Relaxed structures: Er on ZnTe(110)

The contact is strained to fit the semiconductor's face, in one or more orientations, and the learned potential PET-MAD chose the terminations. DFT then relaxed each cell, with the semiconductor's middle held.

A periodic cell with two interfaces (Er40Te58Zn54), relaxed in r2SCAN:
152
Lattice="8.6474 6.1147 0 -8.6474 6.1147 0 -1.3254 0.8744 40.891" pbc="T T T"
Te -2.162 1.529 1.081
Zn -8.647 6.115 1.081
Zn -4.324 6.115 1.081
Zn 0 6.115 1.081
Zn 4.324 6.115 1.081
Te -6.486 7.643 1.081
Te -2.162 7.643 1.081
Te 2.162 7.643 1.081
Zn -2.162 3.057 3.243
Zn 2.162 3.057 3.243
Te -4.324 4.586 3.243
Te 0 4.586 3.243
Te 4.324 4.586 3.243
Zn -2.162 9.172 3.243
Zn 2.162 9.172 3.243
Te 0 10.701 3.243
Te -2.162 1.529 5.405
Zn -8.647 6.115 5.405
Zn -4.324 6.115 5.405
Zn 0 6.115 5.405
Zn 4.324 6.115 5.405
Te -6.486 7.643 5.405
Te -2.162 7.643 5.405
Te 2.162 7.643 5.405
Te 0.007 4.548 7.52
Te 4.337 4.579 7.533
Zn 2.223 9.238 7.533
Te -0.029 10.616 7.481
Zn 2.179 3.038 7.599
Zn -2.184 3.077 7.571
Te -4.302 4.662 7.655
Zn -2.205 9.07 7.659
Zn -8.661 6.207 9.39
Zn -0.107 6.211 9.507
Zn 4.396 6.159 9.629
Te 2.103 7.686 9.715
Te -2.125 1.66 9.799
Te -6.493 7.672 9.781
Zn -4.25 6.141 9.945
Te -2.138 7.768 9.931
Te 4.377 4.477 11.676
Te -0.022 11.006 11.839
Te -0.233 4.943 11.968
Er 0.065 1.85 12.05
Zn 3.3 6.903 12.143
Te -4.215 4.68 12.229
Er 0.592 8.014 12.532
Zn -6.548 4.812 13.556
Er 2.093 4.71 13.774
Er 6.381 5.127 13.83
Te -6.108 7.908 13.789
Er -2.161 5.142 14.429
Er 3.691 8.614 14.374
Te -1.805 1.986 14.515
Te -1.929 8.255 14.545
Te 4.087 5.622 15.644
Zn 1.555 6.992 15.614
Er 0.666 9.678 15.627
Zn -5.568 5.258 16.018
Er -7.935 7.063 16.057
Zn 0.354 4.484 16.198
Er -4.577 8.474 16.416
Er -0.825 6.854 17.27
Er 6.221 6.579 17.374
Zn -3.698 5.896 17.514
Er 3.248 8.932 17.707
Er -1.901 3.77 17.853
Er 2.368 5.268 18.091
Zn 1.062 2.779 18.261
Er -0.304 10.417 18.614
Te -3.468 10.049 18.799
Er -6.211 6.263 18.981
Er 1.139 7.794 19.845
Er -2.782 7.272 19.964
Er -0.629 1.448 20.19
Er 4.536 6.748 20.216
Er -4.039 3.863 20.581
Er -0.082 4.784 20.752
Er 3.032 3.329 20.928
Er -1.843 10.823 21.352
Er 1.364 10.419 21.907
Te -2.494 5.528 22.575
Er -0.628 7.972 22.651
Er 2.436 6.777 22.802
Zn 4.674 4.979 22.965
Er 6.098 7.753 23.073
Er -7.482 7.48 23.29
Er -3.946 8.131 23.665
Zn 2.42 3.849 23.777
Er -4.83 4.271 24.116
Er -1.219 10.886 24.53
Er -0.224 4.95 24.574
Zn 4.302 4.595 25.372
Zn -7.091 5.219 25.389
Te 4.023 7.669 25.537
Zn -1.659 8.092 25.458
Te -0.736 1.92 25.676
Er 1.097 8.425 25.733
Te -2.896 5.631 26.306
Er -6.336 8.834 26.602
Zn -2.512 10.005 26.944
Te 1.075 5.564 27.299
Er -5.27 4.176 27.544
Er -0.182 11.791 27.888
Er -1.247 3.762 28.04
Er 4.045 5.762 28.096
Er -1.367 7.408 28.274
Zn -5.826 6.702 28.737
Te 0.986 9.089 28.889
Te -3.976 8.844 28.951
Te 5.125 8.405 29.178
Te 0.744 2.128 29.378
Te -1.385 5.551 30.905
Te -1.4 11.569 31.031
Te 2.923 5.581 31.079
Te -5.603 5.508 31.223
Zn -3.505 3.919 31.277
Zn 0.819 4.031 31.272
Zn -3.602 10.136 31.296
Zn 0.82 10.21 31.369
Zn 7.32 6.919 33.251
Zn -1.35 6.972 33.295
Zn 3.004 6.997 33.312
Te -3.496 8.514 33.341
Te 0.819 8.49 33.334
Te 0.794 2.412 33.351
Zn -5.665 7.037 33.366
Te 5.185 8.488 33.377
Zn -3.487 3.932 35.486
Zn 0.837 3.932 35.486
Te -5.649 5.46 35.486
Te -1.325 5.46 35.486
Te 2.998 5.46 35.486
Zn -3.487 10.046 35.486
Zn 0.837 10.046 35.486
Te -1.325 11.575 35.486
Te 0.837 2.403 37.648
Zn -5.649 6.989 37.648
Zn -1.325 6.989 37.648
Zn 2.998 6.989 37.648
Zn 7.322 6.989 37.648
Te -3.487 8.518 37.648
Te 0.837 8.518 37.648
Te 5.16 8.518 37.648
Zn -3.487 3.932 39.81
Zn 0.837 3.932 39.81
Te -5.649 5.46 39.81
Te -1.325 5.46 39.81
Te 2.998 5.46 39.81
Zn -3.487 10.046 39.81
Zn 0.837 10.046 39.81
Te -1.325 11.575 39.81

A periodic cell with two interfaces (Er32Te39Zn32), relaxed in r2SCAN:
103
Lattice="4.3237 6.1147 0 -8.6474 6.1147 0 3.0467 -2.6707 38.0064" pbc="T T T"
Zn 0 0 1.081
Te -2.162 1.529 1.081
Zn -4.324 6.115 1.081
Zn 0 6.115 1.081
Te -6.486 7.643 1.081
Te -2.162 7.643 1.081
Zn -2.162 3.057 3.243
Zn 2.162 3.057 3.243
Te -4.324 4.586 3.243
Te 0 4.586 3.243
Zn -2.162 9.172 3.243
Te -4.324 10.701 3.243
Zn 0 0 5.405
Te -2.162 1.529 5.405
Zn -4.324 6.115 5.405
Zn 0 6.115 5.405
Te -6.486 7.643 5.405
Te -2.162 7.643 5.405
Zn -2.15 3.093 7.514
Te -4.345 4.535 7.528
Zn 2.273 2.998 7.564
Te 0.043 4.609 7.586
Zn -2.193 9.108 7.629
Te -4.288 10.766 7.645
Zn -0.179 6.271 9.604
Te -2.129 1.638 9.793
Te 2.148 1.856 9.963
Te -2.149 7.896 10.033
Zn -4.233 4.477 10.195
Er 2.908 4.746 10.344
Te 0.398 5.175 11.957
Er -4.463 6.762 12.033
Er 0.256 8.373 12.247
Er -0.275 2.094 12.28
Te 4.911 5.116 12.433
Zn -1.802 4.295 13.412
Te 2.276 2.285 13.634
Te -2.245 7.492 13.941
Te -4.535 4.507 14.153
Zn 3.131 6.086 14.272
Er 0.228 5.928 15.212
Er -4.314 9.28 15.443
Er 1.88 -0.08 15.475
Er -2.176 2.565 15.501
Er 1.077 2.956 16.499
Er -3.173 5.911 16.528
Er -1.118 8.911 16.521
Er 3.209 5.903 17
Er 3.26 1.44 18.508
Er -1.039 4.358 18.64
Er 0.927 7.421 18.589
Er -3.153 10.432 18.591
Er -4.324 4.367 19.603
Er 0.062 1.332 19.661
Er -2.203 7.347 19.695
Er 2.161 4.473 19.802
Er 2.2 -0.169 21.527
Er -2.219 2.686 21.481
Er 4.43 2.94 21.577
Er -0.067 5.984 21.82
Er 1.184 2.936 22.665
Er -1.147 9.009 22.84
Er -3.382 5.602 22.862
Er 3.392 5.962 22.923
Te 3.443 1.546 24.107
Zn 1.847 -0.833 24.278
Te -1.246 2.69 24.325
Te -1.506 6.67 24.886
Te 1.907 4.829 25.405
Zn -4.679 4.279 25.464
Er 4.672 3.639 25.96
Er 1.004 1.684 26.106
Er 1.001 7.73 26.098
Zn 2.486 -0.728 26.992
Er -3.243 6.169 27.499
Te -1.431 8.652 27.911
Te -1.188 2.002 28.237
Te 3.239 2.08 28.2
Zn 0.402 -0.187 28.288
Te -3.374 5.011 30.348
Te 0.871 5.144 30.31
Zn -1.233 9.586 30.418
Zn -1.142 3.521 30.51
Zn 2.889 3.537 30.531
Te 5.176 4.887 30.613
Zn 0.885 0.387 32.602
Te -1.277 1.915 32.602
Te 3.047 1.915 32.602
Zn -3.439 6.501 32.602
Zn 0.885 6.501 32.602
Te -1.277 8.03 32.602
Zn -1.277 3.444 34.764
Zn 3.047 3.444 34.764
Te -3.439 4.973 34.764
Te 0.885 4.973 34.764
Te 5.208 4.973 34.764
Zn -1.277 9.559 34.764
Zn 0.885 0.387 36.926
Te -1.277 1.915 36.926
Te 3.047 1.915 36.926
Zn -3.439 6.501 36.926
Zn 0.885 6.501 36.926
Te -1.277 8.03 36.926

A periodic cell with two interfaces (Er57Te51Zn47), relaxed in r2SCAN:
155
Lattice="0 6.1147 0 -17.2949 0 0 -0.0131 -2.7317 42.0639" pbc="T T T"
Zn -12.971 0 1.081
Zn -8.647 0 1.081
Zn -4.324 0 1.081
Zn 0 0 1.081
Te -15.133 1.529 1.081
Te -10.809 1.529 1.081
Te -6.486 1.529 1.081
Te -2.162 1.529 1.081
Zn -15.133 3.057 3.243
Zn -10.809 3.057 3.243
Zn -6.486 3.057 3.243
Zn -2.162 3.057 3.243
Te -12.971 4.586 3.243
Te -8.647 4.586 3.243
Te -4.324 4.586 3.243
Te 0 4.586 3.243
Zn -12.971 0 5.405
Zn -8.647 0 5.405
Zn -4.324 0 5.405
Zn 0 0 5.405
Te -15.133 1.529 5.405
Te -10.809 1.529 5.405
Te -6.486 1.529 5.405
Te -2.162 1.529 5.405
Zn -6.393 3.121 7.395
Te -17.289 4.588 7.526
Zn -15.12 3.046 7.64
Zn -2.201 3.11 7.619
Te -12.932 4.582 7.622
Te -8.655 4.59 7.581
Te -4.335 4.731 7.624
Zn -11.08 2.301 7.97
Zn -0.068 0.136 9.559
Zn -12.863 0.45 9.615
Te -2.201 1.64 9.786
Te -6.396 1.87 9.828
Er -10.624 4.63 9.833
Er -6.552 4.998 9.831
Te -15.194 1.633 9.886
Zn -10.739 1.511 10.335
Te -4.27 4.875 11.634
Te -0.286 4.836 11.777
Te -12.248 3.19 12.032
Er -4.226 1.823 12.065
Er -8.353 1.877 12.134
Zn -0.809 2.128 12.148
Te -8.61 4.879 12.066
Er -15.275 3.193 12.681
Er -11.347 0.114 12.961
Er -6.258 -0.45 13.928
Er -2.616 4.752 14.034
Te -14.083 -0.516 14.245
Er -16.91 0.369 14.166
Zn -2.189 1.719 14.222
Te -6.239 2.608 14.491
Zn -11.048 2.796 14.523
Zn -9.2 0.928 14.737
Zn -0.11 3.266 14.816
Er -8.858 4.291 16.198
Er -3.909 1.248 16.361
Er -14.203 1.546 16.588
Er -12.26 4.595 16.663
Er -15.832 4.539 16.812
Er -5.365 4.417 16.91
Er -7.331 1.114 16.993
Er -10.703 1.485 17.028
Er -0.449 1.506 17.075
Er -1.918 4.525 17.139
Er -14.027 3.516 19.515
Er -10.568 3.627 19.519
Er -7.275 3.58 19.469
Er -15.861 0.516 19.64
Er -12.489 0.518 19.61
Er -5.401 0.494 19.603
Er -2.052 0.516 19.714
Er -3.752 3.467 19.757
Er -0.182 3.539 19.779
Er -8.962 0.441 19.851
Er -5.564 -1.442 22.331
Er -12.282 4.64 22.29
Er -15.743 -1.443 22.381
Er -10.691 1.634 22.386
Er -7.136 1.645 22.377
Er -1.982 4.638 22.378
Er -3.744 1.455 22.509
Er -14.159 1.57 22.477
Er -8.917 4.525 22.511
Er -0.301 1.486 22.639
Er -3.789 3.63 24.925
Er -8.909 0.503 24.958
Er -12.231 0.349 25.07
Er -14.05 3.7 25.075
Er -0.213 3.75 25.08
Er -5.634 0.509 25.401
Er -15.621 0.512 25.496
Er -7.09 3.462 25.478
Er -10.633 3.457 25.574
Er -2.059 0.482 25.67
Zn -2.227 3.497 27.167
Zn -4.285 2.001 27.546
Zn -8.687 2.076 27.502
Te -13.015 2.072 27.633
Te -0.008 1.868 27.786
Er -8.628 -0.9 27.985
Er -4.42 -1.055 28.117
Er -13.072 -0.989 28.064
Er -17.16 -1.131 28.207
Er -6.541 1.954 29.456
Er -10.556 1.981 29.58
Er -2.447 1.942 29.741
Er -15.109 1.927 29.866
Te -10.839 -1.08 30.115
Te -6.578 -1.14 30.234
Te -2.156 -1.126 30.239
Te -15.059 -1.175 30.347
Te -12.945 1.916 32.188
Te -8.651 1.917 32.167
Te -4.384 1.91 32.225
Te -0.024 1.905 32.204
Zn -10.797 0.284 32.399
Zn -6.514 0.296 32.44
Zn -2.209 0.3 32.471
Zn -15.124 0.34 32.563
Zn -12.956 3.344 34.447
Zn -8.661 3.332 34.439
Zn -0.018 3.341 34.45
Te -10.809 -1.228 34.513
Te -6.512 -1.234 34.535
Te -2.18 -1.245 34.543
Zn -4.352 3.35 34.461
Te -15.137 -1.262 34.567
Zn -15.146 0.326 36.659
Zn -10.822 0.326 36.659
Zn -6.499 0.326 36.659
Zn -2.175 0.326 36.659
Te -12.984 1.854 36.659
Te -8.661 1.854 36.659
Te -4.337 1.854 36.659
Te -0.013 1.854 36.659
Te -15.146 -1.203 38.821
Te -10.822 -1.203 38.821
Te -6.499 -1.203 38.821
Te -2.175 -1.203 38.821
Zn -12.984 3.383 38.821
Zn -8.661 3.383 38.821
Zn -4.337 3.383 38.821
Zn -0.013 3.383 38.821
Zn -15.146 0.326 40.983
Zn -10.822 0.326 40.983
Zn -6.499 0.326 40.983
Zn -2.175 0.326 40.983
Te -12.984 1.854 40.983
Te -8.661 1.854 40.983
Te -4.337 1.854 40.983
Te -0.013 1.854 40.983
